Relaxed surfaces of GeCo5Mn6 (P3m1)

Miller indices refer to the conventional cell with roughly a = 4.1 Å, c = 10.0 Å. A slab's termination, or an adsorbate's site, needn't be the most stable one. Unless it was free, the lattice is the bulk crystal's, which may come from another functional.

A (0001) slab (5 Co, 1 Ge and 6 Mn atoms, net moment 19 μB), relaxed in RPBE with the first 6 atoms held:
12
Lattice="4.0977 0 0 -2.0488 3.5487 0 0 0 23.5043" pbc="T T F"
Co 0 2.366 6.052
Mn 2.049 1.183 6.764
Co 0 0 7.57
Mn 0 2.366 8.398
Mn 2.049 1.183 9.24
Mn 0 0 10.115
Co 0 2.366 10.928
Mn 2.049 1.183 11.777
Co 0 0 12.548
Mn 0 2.366 13.55
Co 2.049 1.183 14.195
Ge 0 0 14.969

A (0001) slab (5 Co, 1 Ge and 6 Mn atoms, net moment 19 μB), relaxed in RPBE with the first 6 atoms held:
12
Lattice="4.0977 0 0 -2.0488 3.5487 0 0 0 23.5043" pbc="T T F"
Ge 0 0 6.004
Co 2.049 1.183 6.797
Mn 0 2.366 7.44
Co 0 0 8.41
Mn 2.049 1.183 9.23
Co 0 2.366 10.09
Mn 0 0 10.895
Mn 2.049 1.183 11.736
Mn 0 2.366 12.599
Co 0 0 13.425
Mn 2.049 1.183 14.226
Co 0 2.366 14.944

A (0001) slab with C added as an adsorbate (1 C, 15 Co, 3 Ge and 18 Mn atoms, net moment 55.8 μB), relaxed in RPBE with the first 18 atoms held:
37
Lattice="0 7.0974 0 -6.1465 3.5487 0 0 0 23.5043" pbc="T T F"
Ge 0 0 6.004
Ge -2.049 3.549 6.004
Ge -4.098 7.097 6.004
Co -2.049 1.183 6.797
Co -4.098 4.732 6.797
Co 0 4.732 6.797
Mn -4.098 2.366 7.44
Mn 0 2.366 7.44
Mn -2.049 5.914 7.44
Co 0 0 8.41
Co -2.049 3.549 8.41
Co -4.098 7.097 8.41
Mn -2.049 1.183 9.23
Mn -4.098 4.732 9.23
Mn 0 4.732 9.23
Co -4.098 2.366 10.09
Co 0 2.366 10.09
Co -2.049 5.914 10.09
Mn -6.144 3.549 10.899
Mn -2.051 3.549 10.899
Mn -4.097 7.093 10.885
Mn -4.097 4.744 11.74
Mn -6.138 8.28 11.753
Mn -2.056 8.28 11.754
Mn -0.022 2.367 12.599
Mn -2.025 5.916 12.6
Mn -4.097 9.452 12.596
Co -0.008 0.006 13.444
Co -2.039 3.554 13.443
Co -4.097 7.111 13.425
Mn -4.096 4.638 14.181
Mn -1.999 1.225 14.301
Mn -0.048 4.774 14.301
Co -4.096 2.408 14.939
Co -5.881 5.986 14.973
Co -2.31 5.987 14.973
C -4.096 6.297 15.267

A (0001) slab (15 Co, 3 Ge and 18 Mn atoms, net moment 55.9 μB), relaxed in RPBE with the first 18 atoms held:
36
Lattice="0 7.0974 0 -6.1465 3.5487 0 0 0 23.5043" pbc="T T F"
Ge 0 0 6.004
Ge -2.049 3.549 6.004
Ge -4.098 7.097 6.004
Co -2.049 1.183 6.797
Co -4.098 4.732 6.797
Co 0 4.732 6.797
Mn -4.098 2.366 7.44
Mn 0 2.366 7.44
Mn -2.049 5.914 7.44
Co 0 0 8.41
Co -2.049 3.549 8.41
Co -4.098 7.097 8.41
Mn -2.049 1.183 9.23
Mn -4.098 4.732 9.23
Mn 0 4.732 9.23
Co -4.098 2.366 10.09
Co 0 2.366 10.09
Co -2.049 5.914 10.09
Mn -6.146 3.549 10.896
Mn -2.05 3.549 10.896
Mn -4.098 7.097 10.895
Mn -4.098 4.732 11.692
Mn -2.048 1.183 11.752
Mn -0.001 4.732 11.752
Mn -0.017 2.375 12.609
Mn -2.032 5.924 12.609
Mn -4.098 9.444 12.608
Co -2.032 3.538 13.423
Co -4.098 7.118 13.422
Co -0.017 7.087 13.423
Mn -4.098 4.733 14.026
Mn -2.05 1.183 14.312
Mn -6.146 8.28 14.313
Co -4.098 2.609 14.94
Co -5.939 5.795 14.938
Co -2.256 5.795 14.938

A (0001) slab with O added as an adsorbate (15 Co, 3 Ge, 18 Mn and 1 O atoms, net moment 55.8 μB), relaxed in RPBE with the first 18 atoms held:
37
Lattice="0 7.0974 0 -6.1465 3.5487 0 0 0 23.5043" pbc="T T F"
Ge 0 0 6.004
Ge -2.049 3.549 6.004
Ge -4.098 7.097 6.004
Co -2.049 1.183 6.797
Co -4.098 4.732 6.797
Co 0 4.732 6.797
Mn -4.098 2.366 7.44
Mn 0 2.366 7.44
Mn -2.049 5.914 7.44
Co 0 0 8.41
Co -2.049 3.549 8.41
Co -4.098 7.097 8.41
Mn -2.049 1.183 9.23
Mn -4.098 4.732 9.23
Mn 0 4.732 9.23
Co -4.098 2.366 10.09
Co 0 2.366 10.09
Co -2.049 5.914 10.09
Mn -6.145 3.55 10.894
Mn -2.048 3.548 10.897
Mn -4.098 7.096 10.894
Mn -2.049 1.183 11.742
Mn -4.095 4.73 11.739
Mn 0 4.731 11.742
Mn -4.091 2.37 12.602
Mn -6.137 5.909 12.609
Mn -2.049 5.907 12.602
Co -2.051 3.55 13.433
Co -4.084 7.112 13.397
Co -0.006 7.078 13.397
Mn -2.034 1.201 14.243
Mn -0.008 4.71 14.243
Mn -4.066 4.713 14.283
Co -4.1 2.389 14.953
Co -6.086 5.88 14.95
Co -2.07 5.905 14.953
O -4.761 5.115 15.888

A (0001) slab (15 Co, 3 Ge and 18 Mn atoms, net moment 57.2 μB), relaxed in RPBE with the first 18 atoms held:
36
Lattice="0 7.0974 0 -6.1465 3.5487 0 0 0 23.5043" pbc="T T F"
Ge 0 0 6.004
Ge -2.049 3.549 6.004
Ge -4.098 7.097 6.004
Co -2.049 1.183 6.797
Co -4.098 4.732 6.797
Co 0 4.732 6.797
Mn -4.098 2.366 7.44
Mn 0 2.366 7.44
Mn -2.049 5.914 7.44
Co 0 0 8.41
Co -2.049 3.549 8.41
Co -4.098 7.097 8.41
Mn -2.049 1.183 9.23
Mn -4.098 4.732 9.23
Mn 0 4.732 9.23
Co -4.098 2.366 10.09
Co 0 2.366 10.09
Co -2.049 5.914 10.09
Mn 0 0 10.897
Mn -2.049 3.549 10.897
Mn -4.099 7.097 10.894
Mn -4.098 4.732 11.737
Mn 0 4.731 11.737
Mn -2.05 8.28 11.732
Mn -4.1 2.367 12.6
Mn -0.001 2.365 12.6
Mn -2.049 5.913 12.6
Co -2.05 3.549 13.429
Co -4.1 7.096 13.425
Co 0 7.097 13.429
Mn -4.099 4.733 14.235
Mn 0 4.73 14.234
Mn -2.051 8.279 14.214
Co -4.085 2.359 14.946
Co -0.016 2.357 14.946
Co -2.047 5.929 14.946
